Relaxed surfaces of La4RuAg (F-43m)

Miller indices refer to the conventional cell with roughly a = 14.1 Å. A slab's termination, or an adsorbate's site, needn't be the most stable one. Unless it was free, the lattice is the bulk crystal's, which may come from another functional.

A (100) slab (8 Ag, 32 La and 8 Ru atoms), relaxed in RPBE with the first 28 atoms held:
48
Lattice="10.1279 0 0 0 10.1279 0 0 0 29.1601" pbc="T T F"
Ru 0 2.288 10.943
Ru 0 7.84 10.943
La 1.967 0 11.17
La 8.161 0 11.17
La 0 5.064 11.677
La 3.135 3.135 12.561
La 6.993 3.135 12.561
La 3.135 6.993 12.561
La 6.993 6.993 12.561
La 5.064 0 13.445
La 0 1.967 13.952
La 0 8.161 13.952
Ru 2.288 0 14.179
Ru 7.84 0 14.179
Ag 1.641 5.064 14.982
Ag 8.487 5.064 14.982
La 5.064 5.064 15.289
La 3.157 1.907 16.142
La 6.971 1.907 16.142
La 3.157 8.221 16.142
La 6.971 8.221 16.142
La 0 0 16.995
Ag 0 3.423 17.302
Ag 0 6.705 17.302
Ru 5.064 2.776 18.105
Ru 5.064 7.352 18.105
La 3.097 5.064 18.332
La 7.031 5.064 18.332
La 0 0 8.128
Ag 3.43 0 8.35
Ag 6.698 0 8.35
La 1.88 3.064 9.014
La 8.248 3.064 9.014
La 1.88 7.064 9.014
La 8.248 7.064 9.014
La 5.064 5.064 9.899
Ag 5.064 1.754 10.211
Ag 5.064 8.374 10.211
La 5.064 0 18.861
La 1.925 2.065 19.782
La 8.203 2.065 19.782
La 1.925 8.063 19.782
La 8.203 8.063 19.782
Ru 2.689 5.064 20.891
Ru 7.439 5.064 20.891
La 0 5.064 21.02
La 5.064 3.276 21.126
La 5.064 6.852 21.126

A (100) slab (8 Ag, 32 La and 8 Ru atoms), relaxed in RPBE with the first 34 atoms held:
48
Lattice="10.1279 0 0 0 10.1279 0 0 0 29.1601" pbc="T T F"
La 5.064 3.276 6.785
La 5.064 6.852 6.785
La 0 5.064 6.89
Ru 2.689 5.064 7.019
Ru 7.439 5.064 7.019
La 1.925 2.065 8.128
La 8.203 2.065 8.128
La 1.925 8.063 8.128
La 8.203 8.063 8.128
La 5.064 0 9.049
La 3.097 5.064 9.578
La 7.031 5.064 9.578
Ru 5.064 2.776 9.805
Ru 5.064 7.352 9.805
Ag 0 3.423 10.608
Ag 0 6.705 10.608
La 0 0 10.916
La 3.157 1.907 11.768
La 6.971 1.907 11.768
La 3.157 8.221 11.768
La 6.971 8.221 11.768
La 5.064 5.064 12.621
Ag 1.641 5.064 12.929
Ag 8.487 5.064 12.929
Ru 2.288 0 13.732
Ru 7.84 0 13.732
La 0 1.967 13.959
La 0 8.161 13.959
La 5.064 0 14.465
La 3.135 3.135 15.349
La 6.993 3.135 15.349
La 3.135 6.993 15.349
La 6.993 6.993 15.349
La 0 5.064 16.233
La 2.036 0 16.766
La 8.092 0 16.766
Ru 0 2.13 17.342
Ru 0 7.998 17.342
Ag 5.064 1.762 17.696
Ag 5.064 8.366 17.696
La 5.064 5.064 17.991
La 1.934 3.102 18.949
La 8.194 3.102 18.949
La 1.934 7.025 18.949
La 8.194 7.025 18.949
Ag 3.47 0 19.613
Ag 6.657 0 19.613
La 0 0 19.658

A (100) slab with H added as an adsorbate (8 Ag, 1 H, 32 La and 8 Ru atoms), relaxed in RPBE with the first 34 atoms held:
49
Lattice="10.1279 0 0 0 10.1279 0 0 0 29.1601" pbc="T T F"
La 5.064 3.276 6.785
La 5.064 6.852 6.785
La 0 5.064 6.89
Ru 2.689 5.064 7.019
Ru 7.439 5.064 7.019
La 1.925 2.065 8.128
La 8.203 2.065 8.128
La 1.925 8.063 8.128
La 8.203 8.063 8.128
La 5.064 0 9.049
La 3.097 5.064 9.578
La 7.031 5.064 9.578
Ru 5.064 2.776 9.805
Ru 5.064 7.352 9.805
Ag 0 3.423 10.608
Ag 0 6.705 10.608
La 0 0 10.916
La 3.157 1.907 11.768
La 6.971 1.907 11.768
La 3.157 8.221 11.768
La 6.971 8.221 11.768
La 5.064 5.064 12.621
Ag 1.641 5.064 12.929
Ag 8.487 5.064 12.929
Ru 2.288 0 13.732
Ru 7.84 0 13.732
La 0 1.967 13.959
La 0 8.161 13.959
La 5.064 0 14.465
La 3.135 3.135 15.349
La 6.993 3.135 15.349
La 3.135 6.993 15.349
La 6.993 6.993 15.349
La 0 5.064 16.233
La 2.022 0.017 16.76
La 8.106 0.017 16.76
Ru 0 2.198 17.146
Ru 0 7.98 17.283
Ag 5.064 1.794 17.725
Ag 5.064 8.407 17.689
La 5.064 5.121 17.998
La 1.92 7.05 18.926
La 8.208 7.05 18.926
La 1.832 3.09 18.988
La 8.295 3.09 18.988
Ag 3.454 0.012 19.595
Ag 6.674 0.012 19.595
La 0 0.036 19.749
H 0 2.343 20.441

A (100) slab with H added as an adsorbate (8 Ag, 1 H, 32 La and 8 Ru atoms), relaxed in RPBE with the first 34 atoms held:
49
Lattice="10.1279 0 0 0 10.1279 0 0 0 29.1601" pbc="T T F"
La 0 0 6.878
Ag 3.43 0 7.1
Ag 6.698 0 7.1
La 1.88 3.064 7.764
La 8.248 3.064 7.764
La 1.88 7.064 7.764
La 8.248 7.064 7.764
La 5.064 5.064 8.649
Ag 5.064 1.754 8.961
Ag 5.064 8.374 8.961
Ru 0 2.288 9.693
Ru 0 7.84 9.693
La 1.967 0 9.92
La 8.161 0 9.92
La 0 5.064 10.427
La 3.135 3.135 11.311
La 6.993 3.135 11.311
La 3.135 6.993 11.311
La 6.993 6.993 11.311
La 5.064 0 12.195
La 0 1.967 12.702
La 0 8.161 12.702
Ru 2.288 0 12.929
Ru 7.84 0 12.929
Ag 1.641 5.064 13.732
Ag 8.487 5.064 13.732
La 5.064 5.064 14.039
La 3.157 1.907 14.892
La 6.971 1.907 14.892
La 3.157 8.221 14.892
La 6.971 8.221 14.892
La 0 0 15.745
Ag 0 3.423 16.052
Ag 0 6.705 16.052
Ru 5.064 2.64 16.822
Ru 5.064 7.549 16.923
La 2.994 5.071 16.969
La 7.134 5.071 16.969
La 5.064 0.045 17.611
La 1.892 2.021 18.549
La 8.237 2.02 18.549
La 1.975 8.112 18.458
La 8.152 8.112 18.459
Ru 2.668 5.126 19.506
Ru 7.458 5.126 19.505
La 5.065 3.338 19.776
La -0.001 5 19.77
La 5.064 6.933 19.779
H 0 2.596 19.862

A (100) slab with H added as an adsorbate (8 Ag, 1 H, 32 La and 8 Ru atoms), relaxed in RPBE with the first 34 atoms held:
49
Lattice="10.1279 0 0 0 10.1279 0 0 0 29.1601" pbc="T T F"
La 5.064 3.276 6.785
La 5.064 6.852 6.785
La 0 5.064 6.89
Ru 2.689 5.064 7.019
Ru 7.439 5.064 7.019
La 1.925 2.065 8.128
La 8.203 2.065 8.128
La 1.925 8.063 8.128
La 8.203 8.063 8.128
La 5.064 0 9.049
La 3.097 5.064 9.578
La 7.031 5.064 9.578
Ru 5.064 2.776 9.805
Ru 5.064 7.352 9.805
Ag 0 3.423 10.608
Ag 0 6.705 10.608
La 0 0 10.916
La 3.157 1.907 11.768
La 6.971 1.907 11.768
La 3.157 8.221 11.768
La 6.971 8.221 11.768
La 5.064 5.064 12.621
Ag 1.641 5.064 12.929
Ag 8.487 5.064 12.929
Ru 2.288 0 13.732
Ru 7.84 0 13.732
La 0 1.967 13.959
La 0 8.161 13.959
La 5.064 0 14.465
La 3.135 3.135 15.349
La 6.993 3.135 15.349
La 3.135 6.993 15.349
La 6.993 6.993 15.349
La 0 5.064 16.233
La 2.057 0 16.753
La 8.071 0 16.753
Ru 0 2.104 17.29
Ru 0 8.024 17.29
Ag 5.064 1.763 17.705
Ag 5.064 8.365 17.705
La 5.064 5.064 17.973
La 1.867 3.124 18.936
La 8.261 3.124 18.936
H 0 5.064 18.926
La 1.867 7.004 18.936
La 8.261 7.004 18.936
Ag 3.475 0 19.61
Ag 6.652 0 19.61
La 0 0 19.664

A (100) slab (8 Ag, 32 La and 8 Ru atoms), relaxed in RPBE with the first 34 atoms held:
48
Lattice="10.1279 0 0 0 10.1279 0 0 0 29.1601" pbc="T T F"
La 0 0 6.878
Ag 3.43 0 7.1
Ag 6.698 0 7.1
La 1.88 3.064 7.764
La 8.248 3.064 7.764
La 1.88 7.064 7.764
La 8.248 7.064 7.764
La 5.064 5.064 8.649
Ag 5.064 1.754 8.961
Ag 5.064 8.374 8.961
Ru 0 2.288 9.693
Ru 0 7.84 9.693
La 1.967 0 9.92
La 8.161 0 9.92
La 0 5.064 10.427
La 3.135 3.135 11.311
La 6.993 3.135 11.311
La 3.135 6.993 11.311
La 6.993 6.993 11.311
La 5.064 0 12.195
La 0 1.967 12.702
La 0 8.161 12.702
Ru 2.288 0 12.929
Ru 7.84 0 12.929
Ag 1.641 5.064 13.732
Ag 8.487 5.064 13.732
La 5.064 5.064 14.039
La 3.157 1.907 14.892
La 6.971 1.907 14.892
La 3.157 8.221 14.892
La 6.971 8.221 14.892
La 0 0 15.745
Ag 0 3.423 16.052
Ag 0 6.705 16.052
Ru 5.064 7.501 16.848
Ru 5.064 2.609 16.877
La 3.008 5.061 16.948
La 7.121 5.061 16.947
La 5.064 0.001 17.612
La 1.923 2.047 18.499
La 8.205 2.046 18.499
La 1.922 8.082 18.499
La 8.205 8.082 18.5
Ru 2.672 5.065 19.491
Ru 7.455 5.065 19.49
La -0.001 5.066 19.683
La 5.065 3.268 19.766
La 5.064 6.856 19.754
